Relaxed point defects in Be2ZnCdTe4 (I-4)

Each is one defect in a periodic cell, named by the atoms that it adds and removes. Nearby atoms may have rearranged, and its site needn't be the most stable one. Unless it was free, the lattice is the bulk crystal's, which may come from another functional.

One interstitial H atom (Be12Cd6HTe24Zn6, charge +1), loosely relaxed in r2SCAN+rVV10:
49
Lattice="3.0018 -9.0054 -5.8642 3.0018 9.0054 -5.8642 9.0054 -3.0018 5.8642" pbc="T T T"
Be 5.986 -2.982 -8.829
Be 5.876 3.028 -8.716
Te 4.534 -4.258 -7.305
Te 7.402 -1.698 -7.289
Te 4.495 1.716 -7.23
Zn 6.397 -5.693 -6.204
Be 9.012 -2.948 -5.883
Zn 11.978 0.014 -5.863
Be 8.972 2.997 -5.865
Zn 5.961 5.993 -5.866
Zn 5.97 0.008 -5.843
H 4.749 -6.527 -5.353
Te 13.649 -4.605 -4.459
Te 10.269 -1.407 -4.457
Te 7.712 1.425 -4.463
Te 4.239 4.571 -4.456
Te 7.769 -4.484 -4.408
Te 4.244 -1.425 -4.443
Te 4.024 -7.644 -4.284
Be 2.936 0.002 -2.951
Cd 6.003 3.013 -2.967
Be 8.977 5.989 -2.953
Cd 6.097 -9.052 -2.892
Be 9.01 -6.008 -2.935
Cd 5.943 -2.985 -2.904
Cd 11.958 -3 -2.926
Be 8.978 -0.001 -2.939
Cd 11.977 2.995 -2.938
Te 10.388 -10.728 -1.422
Te 7.559 -7.25 -1.414
Te 4.398 -4.742 -1.41
Te 10.424 -4.739 -1.397
Te 1.534 -1.28 -1.411
Te 7.557 -1.281 -1.415
Te 4.436 1.241 -1.441
Te 10.404 1.277 -1.419
Te 7.54 4.74 -1.42
Be 11.87 5.904 -0.065
Be 11.988 -5.995 0.026
Zn 8.97 -3.015 0.001
Be 6.007 -0.014 0
Be 11.941 0.009 0.014
Zn 8.944 2.976 -0.031
Te 10.714 -7.578 1.404
Te 7.251 -4.446 1.405
Te 4.715 -1.591 1.371
Te 10.684 -1.572 1.404
Te 7.247 1.56 1.412
Cd 8.967 -0.021 2.921

One interstitial H atom (Be12Cd6HTe24Zn6, charge -1), loosely relaxed in r2SCAN+rVV10:
49
Lattice="3.0018 -9.0054 -5.8642 3.0018 9.0054 -5.8642 9.0054 -3.0018 5.8642" pbc="T T T"
Be 5.26 2.368 -9.398
Be 6.035 -2.977 -8.776
Te 4.596 -4.243 -7.259
Te 7.461 -1.685 -7.256
Te 4.611 1.756 -7.104
Be 3.032 -2.928 -5.884
Zn 6.025 -5.962 -5.827
Be 9.008 -2.974 -5.844
Zn 6.073 0.014 -5.78
Be 3.021 3.025 -5.785
Te 4.313 -7.469 -4.5
Te 13.782 -4.58 -4.452
Te 10.242 -1.378 -4.455
Te 7.738 -4.523 -4.421
Te 4.338 -1.428 -4.408
Te 7.791 1.485 -4.405
Te 4.315 4.613 -4.409
H 13.375 -1.414 -4.226
Cd 12.139 -2.836 -2.988
Cd 6.025 -8.942 -2.895
Be 9.035 -5.948 -2.911
Be 3.046 0.001 -2.907
Be 9.02 0.03 -2.897
Cd 6.033 3.027 -2.9
Cd 5.991 -3.031 -2.796
Te 10.506 -4.635 -1.454
Te 10.474 -10.731 -1.395
Te 7.584 -7.208 -1.403
Te 4.437 -4.777 -1.396
Te 1.64 -1.316 -1.406
Te 7.596 -1.244 -1.372
Te 4.463 1.303 -1.374
Te 10.478 1.282 -1.37
Te 7.602 4.759 -1.379
Zn 9.019 -8.976 0.001
Be 6.027 -5.904 0.015
Zn 3.118 -3.042 0.002
Zn 9.056 -2.981 0.012
Be 0.079 -0.039 -0.031
Be 6.028 0.02 0.038
Zn 9.035 3.014 0.03
Te 10.726 -7.487 1.344
Te 7.332 -4.392 1.449
Te 7.3 1.599 1.443
Te 10.754 -1.551 1.472
Te 4.749 -1.53 1.455
Be 6.04 -2.969 2.947
Cd 9.037 -6 2.956
Cd 9.015 0.018 2.971

One interstitial H atom (Be12Cd6HTe24Zn6, atomic moments summing to 0.6 μB), loosely relaxed in r2SCAN+rVV10:
49
Lattice="3.0018 -9.0054 -5.8642 3.0018 9.0054 -5.8642 9.0054 -3.0018 5.8642" pbc="T T T"
Be 5.968 -2.954 -8.836
Cd 9.045 -0.039 -8.769
Be 5.873 2.988 -8.732
Te 4.554 -4.21 -7.322
Te 7.42 -1.732 -7.265
Te 4.461 1.746 -7.194
Zn 6.215 -5.812 -6.041
Be 9.027 -2.963 -5.873
Zn 5.976 0.005 -5.873
Zn 5.964 5.996 -5.893
H 5.103 -6.568 -5.178
Te 13.606 -4.633 -4.496
Te 10.287 -1.39 -4.471
Te 7.715 1.434 -4.486
Te 4.229 4.596 -4.467
Te 7.795 -4.498 -4.448
Te 4.249 -1.422 -4.449
Te 3.906 -7.775 -4.148
Be 9.004 -5.993 -2.954
Cd 5.972 -3.012 -2.953
Be 8.98 0.002 -2.954
Cd 5.997 3.027 -2.988
Cd 11.979 -2.991 -2.931
Be 2.965 0.012 -2.939
Te 4.459 1.274 -1.469
Te 10.392 -10.716 -1.434
Te 7.549 -7.246 -1.442
Te 4.399 -4.743 -1.442
Te 10.421 -4.728 -1.406
Te 1.528 -1.253 -1.406
Te 7.551 -1.284 -1.433
Te 10.403 1.286 -1.432
Te 7.543 4.742 -1.441
Zn 8.984 -8.966 -0.019
Be 5.973 -5.999 -0.024
Be 12.006 -5.985 -0.009
Zn 8.97 -3.007 -0.009
Be 5.98 -0.01 -0.038
Be 11.908 0.015 0.042
Zn 8.905 2.952 -0.034
Be 11.856 5.928 -0.03
Te 10.734 -7.575 1.39
Te 7.252 -4.441 1.4
Te 4.699 -1.578 1.365
Te 10.663 -1.57 1.433
Te 7.225 1.537 1.404
Cd 9 -6.003 2.916
Be 5.975 -2.997 2.899
Cd 8.982 0.025 2.961
